Relaxed structures from a DFT study of the 30° Shockley partial in Si (Fd-3m)

They can include metastable forms and reference structures, such as a clean host or a free molecule. Learned potentials proposed many of the starting structures, and made any amorphous part.

A clean dipole's atoms and cell (Si288), relaxed in r2SCAN:
288
Lattice="20.5541 -18.8822 0.9265 19.5229 18.8822 -0.7957 0 0 7.6996" pbc="T T T"
Si 11.993 9.03 -0.319
Si 27.568 9.823 -0.265
Si 16.5 5.888 -0.152
Si 25.383 6.669 -0.177
Si 25.363 9.018 -0.185
Si 14.233 9.81 -0.203
Si 14.259 12.178 -0.181
Si 16.551 3.532 -0.086
Si 23.227 3.529 -0.073
Si 23.173 5.881 -0.126
Si 18.726 6.667 -0.124
Si 18.707 9.023 -0.139
Si 20.931 9.805 -0.134
Si 20.94 12.162 -0.105
Si 23.16 12.948 -0.131
Si 16.502 12.953 -0.116
Si 23.195 15.304 -0.065
Si 21.019 2.74 -0.048
Si 16.56 15.312 -0.042
Si 18.803 16.106 -0.017
Si 12.38 -0.412 0.14
Si 18.915 -0.399 0.081
Si 14.552 0.388 0.067
Si 21.119 0.386 0.06
Si 12.423 -2.78 0.265
Si 25.759 -2.746 0.251
Si 28.089 -6.659 0.402
Si 10.289 -6.036 0.435
Si 10.285 -3.728 0.436
Si 30.329 -3.443 0.443
Si 30.324 -5.835 0.502
Si 8.049 -6.727 0.555
Si 5.878 -2.774 0.671
Si 32.6 -2.716 0.829
Si 5.953 -0.393 0.849
Si 3.788 0.409 0.941
Si 39.553 -0.409 1.067
Si 37.362 0.396 1.12
Si 4.065 2.763 1.163
Si 6.333 3.53 1.243
Si 32.821 -0.375 1.282
Si 6.378 5.895 1.319
Si 33.116 3.607 1.433
Si 33.135 5.946 1.479
Si 8.626 6.649 1.517
Si 28.701 6.716 1.608
Si 28.689 9.054 1.631
Si 10.876 9.842 1.578
Si 9.186 -0.626 1.717
Si 10.95 2.694 1.68
Si 30.907 2.874 1.651
Si 13.136 5.88 1.679
Si 26.506 5.895 1.736
Si 15.357 9.03 1.736
Si 24.255 9.798 1.75
Si 13.174 3.516 1.761
Si 26.549 3.542 1.787
Si 19.843 5.88 1.81
Si 15.367 6.668 1.758
Si 22.06 6.663 1.8
Si 22.039 9.016 1.787
Si 17.59 9.809 1.783
Si 24.255 12.147 1.775
Si 17.608 12.169 1.812
Si 19.838 12.952 1.829
Si 28.831 -0.378 1.942
Si 24.479 0.39 1.938
Si 17.68 2.743 1.862
Si 24.351 2.744 1.851
Si 19.897 3.525 1.867
Si 19.888 15.31 1.901
Si 22.114 16.106 1.884
Si 15.597 -0.401 2.041
Si 22.274 -0.401 1.976
Si 11.246 0.367 2.037
Si 17.802 0.391 2.003
Si 17.965 -16.117 2.096
Si 20.191 -15.32 2.079
Si 20.179 -3.536 2.112
Si 15.726 -2.755 2.127
Si 22.396 -2.754 2.117
Si 20.241 -12.963 2.15
Si 15.823 -12.158 2.204
Si 22.47 -12.179 2.167
Si 15.823 -9.809 2.229
Si 22.487 -9.819 2.196
Si 18.039 -9.027 2.192
Si 24.72 -9.04 2.243
Si 18.016 -6.674 2.179
Si 24.709 -6.678 2.221
Si 13.571 -5.907 2.242
Si 20.234 -5.891 2.169
Si 13.528 -3.554 2.192
Si 26.903 -3.526 2.218
Si 11.389 -9.066 2.348
Si 26.941 -5.889 2.299
Si 9.17 -2.885 2.328
Si 29.127 -2.704 2.299
Si 30.891 0.614 2.262
Si 29.201 -9.851 2.401
Si 11.376 -6.728 2.371
Si 31.451 -6.658 2.462
Si 6.943 -5.958 2.5
Si 6.962 -3.619 2.546
Si 33.7 -5.904 2.661
Si 33.745 -3.54 2.736
Si 7.257 0.365 2.697
Si 36.014 -2.774 2.817
Si 2.717 -0.407 2.86
Si 0.527 0.398 2.912
Si 36.291 -0.419 3.038
Si 34.126 0.382 3.13
Si 7.478 2.706 3.151
Si 34.2 2.763 3.308
Si 32.029 6.715 3.424
Si 9.748 3.433 3.536
Si 29.793 3.716 3.543
Si 9.753 5.825 3.477
Si 29.788 6.024 3.544
Si 11.993 9.031 3.532
Si 11.988 6.649 3.577
Si 14.232 9.814 3.649
Si 27.583 9.808 3.584
Si 14.318 2.736 3.727
Si 27.654 2.768 3.714
Si 16.495 5.883 3.699
Si 23.183 5.881 3.722
Si 18.721 6.665 3.727
Si 25.394 6.672 3.67
Si 18.707 9.022 3.71
Si 25.369 9.022 3.664
Si 20.931 9.806 3.715
Si 14.253 12.184 3.674
Si 20.946 12.164 3.742
Si 23.168 12.949 3.716
Si 16.496 12.954 3.74
Si 27.697 0.401 3.839
Si 21.027 2.741 3.8
Si 16.544 3.526 3.766
Si 23.235 3.527 3.774
Si 16.548 15.314 3.818
Si 23.216 15.307 3.78
Si 18.789 16.106 3.84
Si 18.957 -0.396 3.918
Si 25.525 -0.399 3.912
Si 14.439 0.386 3.948
Si 21.161 0.388 3.898
Si 21.276 -16.116 3.996
Si 16.884 -15.315 4.045
Si 23.519 -15.322 4.022
Si 19.057 -2.75 4.026
Si 12.226 -0.43 4.047
Si 16.918 -12.959 4.111
Si 23.576 -12.963 4.095
Si 19.138 -12.173 4.084
Si 19.146 -9.816 4.114
Si 21.37 -9.034 4.118
Si 21.351 -6.677 4.103
Si 16.904 -5.893 4.105
Si 23.576 -5.898 4.131
Si 16.849 -3.54 4.052
Si 23.525 -3.542 4.065
Si 12.416 -2.776 4.123
Si 25.745 -2.746 4.105
Si 25.819 -12.187 4.161
Si 12.51 -9.835 4.244
Si 25.844 -9.82 4.182
Si 14.714 -9.03 4.164
Si 14.694 -6.681 4.155
Si 28.084 -9.039 4.298
Si 28.093 -6.659 4.25
Si 10.245 -5.916 4.293
Si 30.331 -5.84 4.348
Si 10.226 -3.555 4.3
Si 30.345 -3.451 4.287
Si 8.046 -6.727 4.407
Si 5.919 -2.793 4.513
Si 6.133 -0.431 4.636
Si 32.629 -2.734 4.658
Si 3.925 0.391 4.745
Si 30.936 0.611 4.718
Si 32.987 -0.404 5.028
Si 39.493 -0.408 4.958
Si 37.3 0.395 5.023
Si 4.084 2.755 5.002
Si 6.347 3.519 5.077
Si 6.386 5.888 5.16
Si 33.134 3.612 5.254
Si 33.141 5.949 5.324
Si 30.934 2.863 5.373
Si 8.632 6.646 5.363
Si 10.875 9.843 5.429
Si 10.922 2.68 5.545
Si 13.127 5.869 5.533
Si 28.698 6.72 5.507
Si 28.689 9.057 5.505
Si 13.159 3.501 5.615
Si 26.543 3.546 5.638
Si 26.501 5.898 5.594
Si 15.361 6.661 5.608
Si 22.062 6.662 5.646
Si 15.356 9.024 5.584
Si 22.038 9.015 5.635
Si 17.59 9.804 5.632
Si 24.253 9.796 5.599
Si 24.25 12.144 5.629
Si 28.988 -0.358 5.692
Si 17.685 2.744 5.708
Si 24.345 2.744 5.709
Si 19.901 3.526 5.714
Si 19.845 5.881 5.657
Si 17.612 12.164 5.659
Si 19.842 12.951 5.676
Si 19.896 15.309 5.744
Si 22.124 16.106 5.724
Si 15.632 -0.401 5.845
Si 17.828 0.392 5.823
Si 24.444 0.39 5.833
Si 20.183 -15.319 5.936
Si 22.248 -0.402 5.855
Si 17.955 -16.117 5.955
Si 20.236 -12.962 6.003
Si 15.827 -12.156 6.05
Si 22.466 -12.174 6.02
Si 22.488 -9.815 6.047
Si 18.039 -9.026 6.043
Si 18.014 -6.674 6.033
Si 20.231 -5.891 6.021
Si 13.534 -3.557 6.04
Si 20.175 -3.537 5.964
Si 15.731 -2.755 5.969
Si 22.391 -2.755 5.97
Si 11.09 0.348 5.987
Si 15.824 -9.807 6.079
Si 24.721 -9.034 6.095
Si 24.716 -6.67 6.07
Si 13.577 -5.91 6.085
Si 26.95 -5.879 6.146
Si 26.918 -3.511 6.063
Si 29.155 -2.69 6.134
Si 29.202 -9.852 6.25
Si 11.389 -9.069 6.174
Si 11.38 -6.732 6.172
Si 31.446 -6.656 6.316
Si 9.144 -2.875 6.306
Si 6.937 -5.961 6.354
Si 6.944 -3.623 6.425
Si 33.692 -5.898 6.519
Si 33.731 -3.529 6.603
Si 35.995 -2.765 6.677
Si 2.779 -0.406 6.657
Si 0.586 0.398 6.722
Si 7.091 0.393 6.651
Si 36.154 -0.401 6.934
Si 9.142 -0.622 6.961
Si 33.946 0.42 7.043
Si 7.449 2.724 7.021
Si 34.159 2.782 7.166
Si 9.746 5.83 7.33
Si 32.031 6.715 7.272
Si 9.733 3.442 7.392
Si 29.852 3.543 7.379
Si 29.832 5.904 7.386
Si 11.984 6.65 7.428
Si 27.85 0.418 7.632
Si 14.331 2.736 7.573
Si 27.661 2.764 7.556
Si 25.637 -0.396 7.73
Si 21.29 -16.116 7.839
Si 16.862 -15.319 7.899
Si 23.531 -15.324 7.862
Si 23.582 -12.964 7.939
Si 19.132 -12.175 7.936
Si 16.841 -3.538 7.904
Si 23.532 -3.536 7.912
Si 19.049 -2.752 7.878
Si 16.91 -12.961 7.963
Si 25.825 -12.193 8.005
Si 19.146 -9.817 7.964
Si 25.846 -9.824 8.029
Si 14.708 -9.034 8.015
Si 21.371 -9.033 7.968
Si 14.683 -6.684 8.008
Si 21.356 -6.675 7.952
Si 16.894 -5.892 7.956
Si 23.582 -5.894 7.979
Si 12.495 -9.821 8.094
Si 28.084 -9.04 8.147

A clean dipole's atoms and cell (Si288), relaxed in r2SCAN:
288
Lattice="20.6455 -18.886 1.0914 19.425 18.886 -0.9588 0 0 7.6996" pbc="T T T"
Si 15.051 5.861 -0.253
Si 12.79 9.8 -0.322
Si 26.131 9.847 -0.303
Si 12.814 12.17 -0.307
Si 26.132 12.185 -0.277
Si 21.74 5.89 -0.18
Si 17.278 6.654 -0.203
Si 23.95 6.683 -0.221
Si 17.264 9.013 -0.23
Si 23.928 9.036 -0.238
Si 19.49 9.806 -0.211
Si 19.503 12.164 -0.193
Si 15.055 12.944 -0.228
Si 21.725 12.961 -0.202
Si 21.803 3.537 -0.11
Si 21.768 15.318 -0.147
Si 17.347 16.1 -0.13
Si 17.535 -0.41 0.128
Si 13.188 0.364 0.122
Si 19.731 0.388 0.077
Si 17.697 -2.762 0.243
Si 15.5 -3.561 0.303
Si 24.389 -2.732 0.267
Si 11.138 -2.882 0.431
Si 13.361 -6.736 0.487
Si 28.968 -5.828 0.523
Si 28.965 -3.437 0.46
Si 8.925 -5.951 0.602
Si 8.931 -3.613 0.644
Si 4.561 -2.766 0.78
Si 9.19 0.369 0.771
Si 35.751 -3.581 0.925
Si 31.235 -2.721 0.854
Si 4.664 -0.396 0.928
Si 2.473 0.406 0.97
Si 38.158 -0.415 1.09
Si 35.967 0.387 1.133
Si 4.88 3.573 1.135
Si 9.395 2.713 1.207
Si 31.44 -0.378 1.29
Si 36.069 2.757 1.281
Si 7.171 6.707 1.276
Si 31.699 3.604 1.418
Si 11.662 5.82 1.538
Si 31.705 5.943 1.46
Si 29.492 2.874 1.631
Si 11.666 3.429 1.602
Si 13.902 6.625 1.649
Si 27.269 6.727 1.575
Si 13.904 8.999 1.621
Si 27.25 9.067 1.593
Si 18.404 5.875 1.738
Si 25.075 5.906 1.695
Si 20.623 6.669 1.741
Si 20.604 9.025 1.715
Si 16.139 9.79 1.686
Si 22.823 9.82 1.693
Si 16.16 12.155 1.704
Si 22.832 12.177 1.711
Si 18.392 12.947 1.735
Si 25.048 12.973 1.669
Si 16.241 2.723 1.795
Si 22.933 2.753 1.819
Si 18.462 3.519 1.816
Si 25.13 3.553 1.759
Si 18.441 15.307 1.791
Si 20.668 16.112 1.789
Si 27.442 -0.372 1.94
Si 23.095 0.401 1.934
Si 20.899 -0.397 1.985
Si 16.381 0.377 2.035
Si 14.17 -0.436 2.136
Si 23.284 -16.109 2.191
Si 18.863 -15.326 2.208
Si 18.889 -5.899 2.242
Si 18.827 -3.546 2.172
Si 25.534 -3.509 2.232
Si 14.386 -2.78 2.23
Si 21.035 -2.748 2.152
Si 18.905 -12.969 2.263
Si 25.575 -12.953 2.289
Si 14.499 -12.194 2.339
Si 21.127 -12.173 2.254
Si 21.14 -9.814 2.273
Si 16.702 -9.045 2.3
Si 23.366 -9.022 2.292
Si 16.68 -6.692 2.283
Si 23.352 -6.662 2.264
Si 25.58 -5.869 2.315
Si 27.758 -2.696 2.313
Si 29.503 0.617 2.256
Si 14.499 -9.856 2.365
Si 27.841 -9.809 2.383
Si 12.229 -5.917 2.405
Si 12.197 -3.557 2.404
Si 10.046 -9.058 2.48
Si 30.079 -9.037 2.522
Si 10.028 -6.716 2.512
Si 30.097 -6.654 2.484
Si 7.888 -2.79 2.613
Si 32.346 -5.911 2.697
Si 5.661 -3.558 2.68
Si 8.073 -0.425 2.715
Si 32.381 -3.546 2.766
Si 5.862 0.4 2.814
Si 34.649 -2.784 2.854
Si 1.352 -0.401 2.875
Si 6.001 2.767 3.047
Si 34.905 -0.427 3.057
Si 32.738 0.377 3.14
Si 39.223 0.394 3.05
Si 8.263 3.528 3.131
Si 34.991 3.553 3.232
Si 8.293 5.897 3.206
Si 32.784 2.759 3.293
Si 10.539 6.646 3.422
Si 30.594 6.726 3.4
Si 10.553 9.03 3.387
Si 28.375 3.722 3.519
Si 28.356 6.031 3.512
Si 12.789 9.805 3.529
Si 26.142 9.817 3.547
Si 12.81 12.177 3.548
Si 12.843 2.671 3.614
Si 15.04 5.849 3.6
Si 17.27 6.647 3.648
Si 23.959 6.681 3.626
Si 17.261 9.008 3.618
Si 23.93 9.032 3.611
Si 19.487 9.805 3.638
Si 26.133 12.163 3.577
Si 15.052 12.948 3.628
Si 21.727 12.962 3.644
Si 26.238 2.777 3.689
Si 15.08 3.484 3.683
Si 21.81 3.533 3.738
Si 21.749 5.887 3.667
Si 19.504 12.164 3.654
Si 21.772 15.32 3.696
Si 17.341 16.101 3.727
Si 26.306 0.41 3.835
Si 19.603 2.74 3.757
Si 17.583 -0.409 3.932
Si 24.136 -0.388 3.913
Si 19.777 0.39 3.896
Si 19.95 -16.12 4.124
Si 22.181 -15.315 4.122
Si 22.162 -3.533 4.099
Si 17.705 -2.76 4.084
Si 24.376 -2.731 4.121
Si 13.029 0.342 4.073
Si 15.591 -12.98 4.249
Si 22.233 -12.955 4.177
Si 17.804 -12.184 4.2
Si 24.465 -12.16 4.209
Si 17.808 -9.828 4.22
Si 24.49 -9.796 4.226
Si 20.026 -9.035 4.198
Si 20.003 -6.679 4.176
Si 15.563 -5.914 4.208
Si 22.221 -5.888 4.177
Si 15.508 -3.562 4.151
Si 13.383 -9.071 4.289
Si 26.726 -9.007 4.291
Si 13.366 -6.734 4.286
Si 26.732 -6.634 4.262
Si 28.978 -3.446 4.303
Si 11.162 -9.824 4.386
Si 28.974 -5.834 4.369
Si 11.114 -2.879 4.41
Si 8.92 -5.958 4.464
Si 8.914 -3.621 4.526
Si 4.566 -2.76 4.621
Si 31.261 -2.737 4.683
Si 4.705 -0.389 4.726
Si 9.036 0.395 4.725
Si 29.545 0.615 4.711
Si 35.744 -3.577 4.785
Si 2.503 0.406 4.782
Si 31.595 -0.403 5.036
Si 38.127 -0.415 4.979
Si 35.925 0.381 5.035
Si 4.886 3.569 4.975
Si 11.085 -0.624 5.051
Si 9.369 2.729 5.078
Si 36.064 2.751 5.14
Si 7.175 6.701 5.121
Si 31.716 3.612 5.235
Si 31.71 5.95 5.298
Si 29.516 2.871 5.352
Si 11.656 5.826 5.392
Si 11.652 3.438 5.458
Si 13.899 6.625 5.499
Si 27.264 6.726 5.476
Si 13.905 8.998 5.469
Si 27.247 9.063 5.472
Si 16.141 9.788 5.535
Si 22.822 9.819 5.541
Si 25.039 12.971 5.513
Si 16.254 2.723 5.641
Si 25.122 3.553 5.611
Si 18.409 5.879 5.584
Si 25.067 5.905 5.554
Si 20.627 6.671 5.586
Si 20.604 9.026 5.563
Si 16.166 12.152 5.552
Si 22.826 12.175 5.561
Si 18.397 12.947 5.583
Si 18.45 15.306 5.638
Si 20.68 16.112 5.637
Si 27.601 -0.35 5.689
Si 22.925 2.752 5.678
Si 18.468 3.524 5.662
Si 16.494 0.379 5.849
Si 23.047 0.4 5.83
Si 14.324 -0.419 5.927
Si 20.853 -0.399 5.866
Si 23.289 -16.109 6.034
Si 18.819 -3.542 6.024
Si 21.027 -2.749 6.005
Si 18.859 -15.328 6.065
Si 18.904 -12.97 6.117
Si 25.579 -12.956 6.132
Si 21.127 -12.172 6.107
Si 21.143 -9.813 6.123
Si 23.369 -9.017 6.143
Si 16.671 -6.69 6.135
Si 23.36 -6.656 6.114
Si 18.881 -5.896 6.094
Si 25.55 -3.493 6.078
Si 14.392 -2.785 6.073
Si 27.787 -2.68 6.148
Si 14.497 -12.172 6.184
Si 14.488 -9.825 6.214
Si 27.841 -9.814 6.231
Si 16.7 -9.04 6.15
Si 12.274 -6.04 6.249
Si 25.59 -5.857 6.161
Si 12.255 -3.731 6.243
Si 10.043 -9.071 6.334
Si 30.091 -6.654 6.338
Si 30.078 -9.038 6.373
Si 10.037 -6.735 6.361
Si 5.64 -3.562 6.529
Si 7.846 -2.767 6.468
Si 32.337 -5.905 6.554
Si 32.367 -3.536 6.63
Si 7.892 -0.385 6.621
Si 34.63 -2.775 6.713
Si 1.408 -0.402 6.71
Si 5.725 0.419 6.704
Si 34.769 -0.409 6.946
Si 39.279 0.392 6.885
Si 5.981 2.776 6.906
Si 32.558 0.416 7.046
Si 8.249 3.538 6.995
Si 32.743 2.781 7.148
Si 34.969 3.55 7.081
Si 8.285 5.902 7.063
Si 30.602 6.707 7.25
Si 10.552 9.029 7.238
Si 10.534 6.646 7.276
Si 12.872 2.687 7.449
Si 28.433 3.548 7.358
Si 28.401 5.908 7.357
Si 11.127 -0.626 7.506
Si 26.244 2.771 7.532
Si 15.096 3.501 7.529
Si 26.46 0.427 7.626
Si 19.595 2.739 7.61
Si 24.249 -0.385 7.727
Si 22.168 -3.528 7.945
Si 19.963 -16.12 7.971
Si 22.19 -15.315 7.97
Si 22.239 -12.956 8.026
Si 17.798 -12.185 8.049
Si 20.026 -9.034 8.046
Si 20.007 -6.678 8.021
Si 22.226 -5.884 8.024
Si 15.582 -12.982 8.092
Si 24.47 -12.164 8.056
Si 17.808 -9.829 8.068
Si 24.491 -9.799 8.075
Si 26.726 -9.007 8.139
Si 26.728 -6.633 8.112
Si 15.555 -5.915 8.067
Si 11.159 -9.837 8.24
Si 13.38 -9.076 8.168

A clean dipole's atoms and cell (Si284), relaxed in r2SCAN:
284
Lattice="20.7581 -18.7206 0.9092 19.1086 18.7206 -0.9814 0 0 7.6996" pbc="T T T"
Si 12.617 9.674 -0.361
Si 25.946 9.782 -0.379
Si 25.965 12.146 -0.356
Si 14.803 5.653 -0.299
Si 21.528 5.859 -0.251
Si 17.031 6.498 -0.263
Si 23.726 6.685 -0.294
Si 17.037 8.864 -0.285
Si 23.718 9.022 -0.31
Si 19.257 9.687 -0.273
Si 12.624 12.037 -0.349
Si 19.278 12.04 -0.251
Si 14.853 12.801 -0.275
Si 21.495 12.851 -0.266
Si 19.391 2.702 -0.17
Si 21.583 3.517 -0.186
Si 21.529 15.194 -0.201
Si 17.106 15.945 -0.174
Si 12.736 -0.139 0.033
Si 19.631 0.372 -0.043
Si 24.394 -2.624 0.131
Si 15.559 -3.604 0.164
Si 13.373 -6.618 0.315
Si 28.925 -5.693 0.335
Si 28.938 -3.285 0.263
Si 11.359 -2.388 0.276
Si 9.072 -5.739 0.524
Si 9.14 -3.34 0.561
Si 31.207 -2.702 0.605
Si 35.642 -3.57 0.696
Si 4.641 -2.732 0.746
Si 31.335 -0.38 0.884
Si 37.935 -0.415 0.885
Si 35.725 0.372 0.903
Si 4.699 -0.379 0.95
Si 2.489 0.407 0.969
Si 9.095 0.371 0.969
Si 35.782 2.725 1.108
Si 9.217 2.694 1.249
Si 4.781 3.563 1.157
Si 31.283 3.332 1.293
Si 31.351 5.731 1.329
Si 7.041 6.677 1.293
Si 11.498 5.686 1.518
Si 27.05 6.611 1.538
Si 27.027 8.963 1.531
Si 29.064 2.381 1.578
Si 11.486 3.279 1.59
Si 24.826 5.919 1.626
Si 13.714 6.486 1.606
Si 13.717 8.859 1.578
Si 15.937 9.655 1.633
Si 22.594 9.759 1.623
Si 22.607 12.095 1.647
Si 24.828 12.871 1.59
Si 16.029 2.617 1.722
Si 22.704 2.759 1.747
Si 18.24 3.442 1.74
Si 24.864 3.597 1.69
Si 18.188 5.783 1.672
Si 20.397 6.601 1.671
Si 20.384 8.944 1.651
Si 15.956 12.013 1.652
Si 18.174 12.815 1.679
Si 18.209 15.165 1.742
Si 20.427 15.971 1.741
Si 27.688 0.132 1.82
Si 20.792 -0.38 1.896
Si 16.261 0.3 1.896
Si 22.995 0.438 1.868
Si 23.317 -15.953 2.027
Si 18.84 -3.525 2.04
Si 21.032 -2.709 2.023
Si 14.075 -0.568 1.965
Si 18.894 -15.201 2.054
Si 18.929 -12.858 2.119
Si 25.57 -12.808 2.128
Si 21.146 -12.047 2.105
Si 21.167 -9.694 2.126
Si 23.386 -8.871 2.139
Si 16.697 -6.692 2.148
Si 23.392 -6.505 2.116
Si 18.895 -5.866 2.104
Si 25.621 -3.264 2.083
Si 14.468 -2.857 2.088
Si 27.877 -2.339 2.125
Si 14.459 -12.154 2.209
Si 14.477 -9.789 2.232
Si 27.806 -9.681 2.214
Si 16.706 -9.03 2.164
Si 25.621 -5.661 2.153
Si 12.246 -3.464 2.196
Si 30.038 -8.941 2.33
Si 30.03 -6.551 2.295
Si 12.27 -5.822 2.253
Si 10.11 -8.968 2.391
Si 10.095 -6.617 2.423
Si 32.279 -5.873 2.475
Si 32.302 -3.523 2.536
Si 7.95 -2.697 2.533
Si 5.746 -3.512 2.643
Si 34.541 -2.78 2.625
Si 34.624 -0.431 2.806
Si 32.41 0.37 2.844
Si 39.04 0.384 2.826
Si 1.384 -0.391 2.877
Si 8.014 -0.377 2.86
Si 5.8 0.424 2.897
Si 5.882 2.772 3.079
Si 34.678 3.505 3.061
Si 32.473 2.689 3.17
Si 8.121 3.515 3.167
Si 8.144 5.866 3.229
Si 30.328 6.609 3.28
Si 10.393 6.544 3.409
Si 10.386 8.933 3.373
Si 28.177 3.456 3.507
Si 28.153 5.815 3.451
Si 23.718 9.022 3.54
Si 12.617 9.674 3.489
Si 25.946 9.782 3.471
Si 12.624 12.037 3.501
Si 25.965 12.146 3.494
Si 12.546 2.332 3.579
Si 25.955 2.85 3.615
Si 14.802 3.257 3.62
Si 14.803 5.653 3.551
Si 21.528 5.859 3.599
Si 17.031 6.498 3.587
Si 23.726 6.685 3.555
Si 17.037 8.864 3.564
Si 19.257 9.687 3.577
Si 19.278 12.04 3.598
Si 14.853 12.801 3.575
Si 21.495 12.851 3.584
Si 21.529 15.194 3.649
Si 26.348 0.561 3.738
Si 19.392 2.702 3.68
Si 21.583 3.517 3.663
Si 17.106 15.945 3.676
Si 17.428 -0.445 3.835
Si 24.162 -0.307 3.807
Si 19.631 0.372 3.807
Si 12.735 -0.139 3.883
Si 19.996 -15.978 3.963
Si 22.214 -15.172 3.962
Si 22.249 -12.822 4.024
Si 20.026 -6.608 4.032
Si 22.235 -5.79 4.031
Si 15.559 -3.604 4.014
Si 22.183 -3.449 3.963
Si 17.719 -2.767 3.957
Si 24.395 -2.624 3.981
Si 15.595 -12.879 4.113
Si 17.817 -12.102 4.056
Si 24.468 -12.02 4.052
Si 17.83 -9.766 4.08
Si 24.487 -9.662 4.07
Si 20.04 -8.951 4.052
Si 26.706 -8.866 4.125
Si 26.71 -6.493 4.097
Si 15.598 -5.926 4.077
Si 28.938 -3.286 4.113
Si 11.359 -2.388 4.126
Si 13.397 -8.971 4.172
Si 13.373 -6.618 4.165
Si 28.925 -5.693 4.185
Si 11.205 -9.761 4.293
Si 9.072 -5.739 4.374
Si 9.14 -3.34 4.411
Si 35.642 -3.57 4.546
Si 31.206 -2.701 4.454
Si 4.641 -2.732 4.596
Si 31.329 -0.379 4.734
Si 37.935 -0.415 4.735
Si 4.699 -0.379 4.8
Si 2.489 0.407 4.818
Si 9.091 0.372 4.819
Si 35.725 0.372 4.753
Si 35.782 2.725 4.957
Si 4.781 3.563 5.007
Si 9.217 2.694 5.098
Si 31.283 3.332 5.143
Si 7.041 6.676 5.143
Si 31.351 5.731 5.179
Si 29.064 2.381 5.427
Si 11.486 3.278 5.44
Si 11.498 5.686 5.368
Si 27.05 6.611 5.388
Si 13.717 8.859 5.428
Si 27.027 8.963 5.381
Si 24.828 12.871 5.44
Si 24.864 3.597 5.539
Si 18.188 5.783 5.522
Si 24.826 5.919 5.476
Si 13.714 6.486 5.456
Si 20.397 6.601 5.521
Si 20.384 8.944 5.501
Si 15.936 9.655 5.483
Si 22.594 9.759 5.473
Si 15.956 12.013 5.502
Si 22.607 12.095 5.497
Si 18.174 12.815 5.529
Si 16.029 2.617 5.572
Si 22.704 2.759 5.597
Si 18.24 3.442 5.59
Si 18.209 15.165 5.591
Si 20.427 15.971 5.591
Si 20.792 -0.38 5.746
Si 27.688 0.132 5.67
Si 16.261 0.3 5.746
Si 22.995 0.438 5.718
Si 14.075 -0.568 5.815
Si 23.317 -15.953 5.877
Si 18.894 -15.201 5.904
Si 18.84 -3.525 5.89
Si 25.622 -3.264 5.933
Si 14.468 -2.857 5.938
Si 21.032 -2.709 5.873
Si 18.929 -12.858 5.969
Si 25.57 -12.808 5.978
Si 21.146 -12.047 5.955
Si 21.167 -9.694 5.976
Si 16.706 -9.03 6.013
Si 23.386 -8.871 5.989
Si 16.697 -6.692 5.998
Si 23.392 -6.505 5.966
Si 18.895 -5.866 5.954
Si 25.621 -5.661 6.002
Si 12.246 -3.464 6.046
Si 27.877 -2.339 5.974
Si 14.459 -12.154 6.059
Si 14.477 -9.789 6.082
Si 27.806 -9.681 6.064
Si 30.03 -6.551 6.144
Si 12.27 -5.822 6.103
Si 10.11 -8.968 6.241
Si 30.038 -8.941 6.18
Si 10.095 -6.617 6.273
Si 32.279 -5.873 6.324
Si 32.302 -3.523 6.385
Si 7.95 -2.697 6.383
Si 5.746 -3.512 6.493
Si 34.541 -2.78 6.474
Si 1.384 -0.391 6.727
Si 8.014 -0.377 6.711
Si 34.624 -0.431 6.656
Si 5.8 0.423 6.747
Si 32.41 0.37 6.691
Si 39.04 0.384 6.676
Si 5.882 2.772 6.928
Si 34.678 3.505 6.91
Si 32.473 2.689 7.02
Si 8.121 3.515 7.018
Si 8.144 5.866 7.079
Si 30.328 6.61 7.13
Si 10.386 8.933 7.223
Si 28.153 5.815 7.3
Si 10.393 6.544 7.259
Si 12.546 2.332 7.428
Si 28.177 3.457 7.357
Si 25.955 2.85 7.465
Si 14.802 3.257 7.47
Si 26.348 0.561 7.588
Si 17.428 -0.446 7.685
Si 24.162 -0.307 7.657
Si 19.996 -15.978 7.812
Si 22.214 -15.172 7.812
Si 22.183 -3.449 7.813
Si 17.719 -2.767 7.806
Si 22.249 -12.822 7.874
Si 17.817 -12.102 7.906
Si 24.468 -12.02 7.901
Si 17.83 -9.766 7.93
Si 24.487 -9.662 7.92
Si 20.04 -8.951 7.902
Si 20.026 -6.608 7.882
Si 26.71 -6.493 7.947
Si 15.598 -5.926 7.927
Si 22.235 -5.79 7.881
Si 15.595 -12.879 7.963
Si 13.397 -8.971 8.022
Si 26.706 -8.866 7.975
Si 11.205 -9.76 8.143

The stacking fault alone (Si12), relaxed in r2SCAN:
{"group": "R-3m", "cell": {"a": 3.85, "c": 56.708}, "sites": [["Si", "6c", 0, 0, 0.0623], ["Si", "6c", 0, 0, 0.1039], ["Si", "6c", 0, 0, 0.1737], ["Si", "6c", 0, 0, 0.2155], ["Si", "6c", 0, 0, 0.3403], ["Si", "6c", 0, 0, 0.3818]]}
